Relaxed structures: CuAl2 with Co on 3 of 8 Cu sites and Sb on 2 of 16 Al sites

The cell and atoms relaxed within their starting symmetry. The learned potential PET-MAD chose the sites of any additives.

The crystal (Al14Co3Cu5Sb2), relaxed in r2SCAN:
24
Lattice="7.7555 -0.0858 -0.0673 -3.1234 7.1733 0.0415 -3.0656 -3.0673 6.4965" pbc="T T T"
Al 4.671 1.087 0.031
Co 6.987 0.372 0.694
Al 1.505 1.435 0.696
Cu 1.516 4.035 0.797
Al -0.752 2.904 1.204
Al -2.345 5.91 1.64
Sb 4.009 3.477 1.693
Al 5.288 -0.872 1.821
Co 5.39 1.447 2.362
Cu -0.029 5.058 2.413
Al 3.096 0.598 2.649
Al -0.129 0.806 3.124
Al 1.54 3.034 3.25
Al -1.509 3.378 3.822
Cu 1.546 -1.045 4.003
Co -3.896 2.6 4.124
Al -3.597 4.908 4.711
Al -2.345 0.817 4.764
Sb 4.01 -1.61 4.876
Al 2.376 1.022 5.279
Cu -0.017 -0.037 5.634
Cu -5.411 3.551 5.744
Al -0.016 2.551 5.86
Al -3.089 2.814 6.458
